Trigonal SrMgC2O6 from first principles

This crystal was built from SrZnC2O6 (R-3; itself a constructed crystal) by replacing Zn by Mg.

We optimised the atoms and lattice with plane-wave HSE06 in VASP, keeping the symmetry. We then ran mBEEF (VASP) on the result. For comparison we relaxed it with r2SCAN (VASP) and the machine-learned potential MACE-MPA-0.

Computing times, on virtual CPUs of a shared Intel Xeon server
Method | k-points | One run
HSE06 (VASP) | 3×3×3 | 5.4 min on 2 CPUs
r2SCAN (VASP) | 7×7×7 | 5.5 min on 2 CPUs
mBJ (VASP) | 7×7×7 | 5.3 min on 1 CPU
mBEEF (VASP) | 7×7×7 | 10 min on 1 CPU
HSE06+BSE (VASP) | 6×6×6 | 11 min on 16 CPUs
MACE-MPA-0 | n/a | under 1 s on 1 CPU
One run is the wall time to compute the 10-atom cell from scratch, at fixed geometry with those k-points, plus any analysis of its bands, orbitals and charges, which differs between methods. Semilocal runs correct the energies, forces and stresses of HSE06 (VASP) for a coarse k-mesh, and a single run's time leaves them out. The time of a method with +BSE in its name includes its semilocal bands and screening, but not the run whose gap it borrows.

The formation energy's elemental references include diamond-cubic C. mBEEF is a meta-GGA that was fitted to molecules, solids and adsorption together. mBEEF typically makes a semiconductor's gap 0.5 eV too narrow. The HSE06 k-mesh is coarse, which can put its gap about 0.05 eV off.

The crystal is trigonal (R-3). Its primitive cell in POSCAR format:
SrMgC2O6
1.0
-2.4569 4.2554 0
2.4569 4.2554 0
-2.4569 -1.4185 -5.5336
C O Mg Sr
2 6 1 1
Direct
0.7606 0.4787 0.7181
0.2394 0.5213 0.2819
0.5319 0.7674 0.7229
0.4681 0.2326 0.2771
0.7007 0.2548 0.7229
0.2993 0.7452 0.2771
0.0445 0.4236 0.7229
0.9555 0.5764 0.2771
0.5 0 0.5
0 0 0

Sr has 6 O at 2.56 Å; Mg has 6 O at 2.08 Å; C has 3 O at 1.28 Å.

Property | Method and value
Band gap (eV) | HSE06 gives 7.06, r2SCAN gives 5.64, mBEEF gives 5.78
Formation energy (eV/atom) | HSE06 gives −2.269, r2SCAN gives −2.363, MACE-MPA-0 gives −2.339
Volume per atom (Å³) | HSE06 gives 11.57, r2SCAN gives 11.45, MACE-MPA-0 gives 11.90
Bulk modulus (GPa) | MACE-MPA-0 gives 78
Harmonic-mean electron mass (m_e) | r2SCAN gives 1.430, mBEEF gives 1.473
Shear modulus (GPa) | MACE-MPA-0 gives 34
Debye temperature from elasticity (K) | MACE-MPA-0 gives 472

In HSE06 the gap is indirect. Excitons were added by the Bethe-Salpeter equation (HSE06+BSE, in VASP), on r2SCAN bands moved rigidly to the gap of HSE06. In tests, such excitons' binding energies lay 10 to 90% above those of published calculations. The ions are held still. In a polar crystal their screening weakens the real binding, at times severalfold if it is well under 1 eV. The equation's k-mesh and limited bands can put its refractive index 5% off, or 10% near the absorption edge. HSE06's gap is often 1 to 3 eV too narrow in a wide-gap crystal, and about 1 eV in a thin film, which puts the excitons too low by as much, and an index up to 15% too high. In HSE06+BSE, the lowest direct exciton's binding energy is 3.49 eV, the lowest bright exciton's energy is 6.30 eV and the mean refractive index at 589 nm is 1.68. The binding energy counts from the smallest direct gap, and that exciton is dark or weak.

At 0 K, PBEsol in the program VASP finds no imaginary vibration at the zone centre.